Relaxed structures: Im-3m Ta(110) on P63mc GaN(11-20)

11 cells of Ta(110) on 3 of GaN(11-20), with [1-13] along [1-100]; the film is strained by +0.9% and +0.6% in the plane and −0.8% along its normal. The learned potential PET-MAD placed the film on the substrate, for up to three pairs of terminations. DFT then relaxed up to 6 Å on each side of the interface, with the rest of the substrate held and the rest of the film rigid, and the same atoms of each slab alone.

The interface (Ga72N72Ta55), relaxed in r2SCAN+rVV10:
199
Lattice="0 5.512 0 -15.5482 0 0 0 0 43.2" pbc="T T F"
N -12.298 0.934 7.245
N -7.115 0.934 7.245
N -1.933 0.934 7.245
N -14.89 4.575 7.246
N -9.708 4.575 7.246
N -4.525 4.575 7.246
Ga -10.491 0.725 7.473
Ga -5.309 0.725 7.473
Ga -0.126 0.725 7.473
Ga -13.083 4.783 7.471
Ga -7.901 4.783 7.471
Ga -2.718 4.783 7.471
N -14.906 1.835 8.832
N -9.723 1.835 8.832
N -4.54 1.835 8.832
Ga -12.957 1.857 8.794
Ga -7.774 1.857 8.794
Ga -2.591 1.857 8.794
N -12.315 3.675 8.832
Ga -10.367 3.653 8.793
N -7.133 3.675 8.832
Ga -5.184 3.653 8.793
N -1.95 3.675 8.832
Ga -0.002 3.653 8.793
N -12.325 0.927 10.422
Ga -10.371 0.911 10.449
N -7.143 0.927 10.422
Ga -5.188 0.911 10.449
N -1.96 0.927 10.422
Ga -0.005 0.911 10.449
N -14.917 4.583 10.421
Ga -12.962 4.6 10.449
N -9.734 4.583 10.421
Ga -7.779 4.6 10.449
N -4.551 4.583 10.421
Ga -2.597 4.6 10.449
N -14.909 1.837 12.016
Ga -12.957 1.837 12.016
N -9.727 1.837 12.016
Ga -7.774 1.837 12.016
N -4.544 1.837 12.016
Ga -2.592 1.837 12.016
N -12.318 3.675 12.016
Ga -10.366 3.675 12.016
N -7.135 3.675 12.016
Ga -5.183 3.675 12.016
N -1.953 3.675 12.016
Ga 0 3.675 12.016
N -12.318 0.919 13.607
Ga -10.366 0.919 13.607
N -7.135 0.919 13.607
Ga -5.183 0.919 13.607
N -1.953 0.919 13.607
Ga 0 0.919 13.607
N -14.909 4.593 13.607
Ga -12.957 4.593 13.607
N -9.727 4.593 13.607
Ga -7.774 4.593 13.607
N -4.544 4.593 13.607
Ga -2.592 4.593 13.607
N -14.909 1.837 15.199
Ga -12.957 1.837 15.199
N -9.727 1.837 15.199
Ga -7.774 1.837 15.199
N -4.544 1.837 15.199
Ga -2.592 1.837 15.199
N -12.318 3.675 15.199
Ga -10.366 3.675 15.199
N -7.135 3.675 15.199
Ga -5.183 3.675 15.199
N -1.953 3.675 15.199
Ga 0 3.675 15.199
N -12.318 0.919 16.79
Ga -10.366 0.919 16.79
N -7.135 0.919 16.79
Ga -5.183 0.919 16.79
N -1.953 0.919 16.79
Ga 0 0.919 16.79
N -14.909 4.593 16.79
Ga -12.957 4.593 16.79
N -9.727 4.593 16.79
Ga -7.774 4.593 16.79
N -4.544 4.593 16.79
Ga -2.592 4.593 16.79
N -14.909 1.837 18.381
Ga -12.957 1.837 18.381
N -9.727 1.837 18.381
Ga -7.774 1.837 18.381
N -4.544 1.837 18.381
Ga -2.592 1.837 18.381
N -12.318 3.675 18.381
Ga -10.366 3.675 18.381
N -7.135 3.675 18.381
Ga -5.183 3.675 18.381
N -1.953 3.675 18.381
Ga 0 3.675 18.381
N -7.147 0.895 19.942
Ga -5.192 0.906 19.934
N -4.535 4.601 19.943
Ga -15.537 0.927 19.98
N -12.323 0.927 19.987
Ga -10.374 0.92 20.004
N -1.936 0.925 19.96
N -14.895 4.604 19.951
Ga -12.948 4.591 20.01
N -9.745 4.585 19.982
Ga -7.794 4.582 19.95
Ga -2.584 4.608 19.961
Ga -7.806 1.816 21.51
N -4.521 1.846 21.471
Ga -2.577 1.861 21.54
N -7.117 3.617 21.494
Ga -15.543 3.7 21.53
Ga -5.17 3.654 21.506
N -1.946 3.696 21.544
Ga -12.957 1.834 21.595
N -9.742 1.827 21.635
N -14.914 1.86 21.583
Ga -10.392 3.662 21.581
N -12.332 3.682 21.656
N -7.106 0.823 22.991
Ga -5.154 0.908 23.012
Ga -7.743 4.529 23.047
N -2.005 0.941 23.142
N -9.687 4.601 23.102
N -4.56 4.601 23.072
Ga -2.613 4.614 23.14
N -14.88 4.672 23.069
N -12.278 0.923 23.169
Ga -0.057 0.974 23.181
Ga -10.332 0.929 23.316
Ga -12.934 4.588 23.325
N -4.745 1.92 24.557
N -1.958 3.664 24.648
Ga -15.545 3.787 24.589
Ga -7.363 1.503 24.715
N -7.327 3.605 24.745
Ga -5.242 3.822 24.708
Ga -12.968 1.732 24.783
Ga -2.701 1.815 24.782
N -14.952 1.852 24.816
Ga -9.659 3.771 24.821
N -9.783 1.696 25.101
N -12.67 3.812 25.19
Ta -15.374 0.685 26.615
Ta -5.213 1.677 26.561
Ta -6.994 4.833 26.641
Ta -11.274 2.748 26.651
Ta -1.572 3.749 26.67
Ta -12.613 5.508 26.75
Ta -9.777 0.013 26.765
Ta -8.313 2.42 26.847
Ta -14.219 3.222 26.778
Ta -4.251 4.364 27.144
Ta -2.516 1.054 27.273
Ta -6.294 3.268 29.044
Ta -7.699 0.792 29.101
Ta -10.511 1.284 29.073
Ta -13.34 1.684 29.062
Ta -0.559 2.225 29.09
Ta -9.102 3.842 29.087
Ta -11.936 4.23 29.066
Ta -14.717 4.733 29.117
Ta -4.888 0.296 29.22
Ta -3.45 2.748 29.219
Ta -1.974 5.14 29.304
Ta -12.621 0.244 31.417
Ta -15.447 0.745 31.417
Ta -2.726 1.246 31.417
Ta -5.553 1.747 31.417
Ta -8.38 2.248 31.417
Ta -11.207 2.749 31.417
Ta -14.034 3.25 31.417
Ta -1.313 3.751 31.417
Ta -4.14 4.252 31.417
Ta -6.967 4.753 31.417
Ta -9.794 5.255 31.417
Ta -4.842 0.244 33.766
Ta -7.669 0.746 33.766
Ta -10.496 1.247 33.766
Ta -13.323 1.748 33.766
Ta -0.602 2.249 33.766
Ta -3.429 2.75 33.766
Ta -6.256 3.251 33.766
Ta -9.083 3.752 33.766
Ta -11.91 4.253 33.766
Ta -14.737 4.754 33.766
Ta -2.015 5.255 33.766
Ta -12.61 0.245 35.952
Ta -15.437 0.746 35.952
Ta -2.716 1.247 35.952
Ta -5.543 1.748 35.952
Ta -8.37 2.249 35.952
Ta -11.197 2.751 35.952
Ta -14.024 3.252 35.952
Ta -1.302 3.753 35.952
Ta -4.129 4.254 35.952
Ta -6.956 4.755 35.952
Ta -9.783 5.256 35.952

The strained slab of Im-3m Ta(110) alone (Ta55), relaxed in r2SCAN+rVV10:
55
Lattice="0 5.512 0 -15.5482 0 0 0 0 22.4" pbc="T T F"
Ta -12.631 0.234 6.694
Ta -15.457 0.736 6.694
Ta -2.736 1.236 6.694
Ta -5.563 1.739 6.694
Ta -8.391 2.239 6.694
Ta -11.217 2.741 6.694
Ta -14.044 3.241 6.694
Ta -1.323 3.743 6.694
Ta -4.15 4.244 6.694
Ta -6.977 4.745 6.694
Ta -9.804 5.246 6.694
Ta -4.856 0.235 8.903
Ta -7.683 0.737 8.903
Ta -10.51 1.238 8.903
Ta -13.337 1.738 8.903
Ta -0.616 2.24 8.903
Ta -3.443 2.741 8.902
Ta -6.27 3.242 8.903
Ta -9.097 3.743 8.903
Ta -11.924 4.244 8.903
Ta -14.751 4.745 8.903
Ta -2.029 5.246 8.903
Ta -12.631 0.235 11.201
Ta -15.458 0.736 11.201
Ta -2.737 1.237 11.201
Ta -5.564 1.738 11.201
Ta -8.391 2.24 11.201
Ta -11.218 2.741 11.201
Ta -14.045 3.242 11.201
Ta -1.323 3.743 11.201
Ta -4.15 4.244 11.201
Ta -6.977 4.745 11.201
Ta -9.804 5.246 11.201
Ta -4.853 0.236 13.55
Ta -7.68 0.737 13.55
Ta -10.507 1.238 13.55
Ta -13.334 1.739 13.55
Ta -0.613 2.24 13.55
Ta -3.44 2.741 13.55
Ta -6.266 3.242 13.55
Ta -9.094 3.744 13.55
Ta -11.92 4.245 13.55
Ta -14.747 4.746 13.55
Ta -2.026 5.247 13.55
Ta -12.621 0.237 15.736
Ta -15.448 0.738 15.736
Ta -2.727 1.239 15.736
Ta -5.553 1.74 15.736
Ta -8.38 2.241 15.736
Ta -11.207 2.742 15.736
Ta -14.034 3.243 15.736
Ta -1.313 3.744 15.736
Ta -4.14 4.245 15.736
Ta -6.967 4.746 15.736
Ta -9.794 5.247 15.736
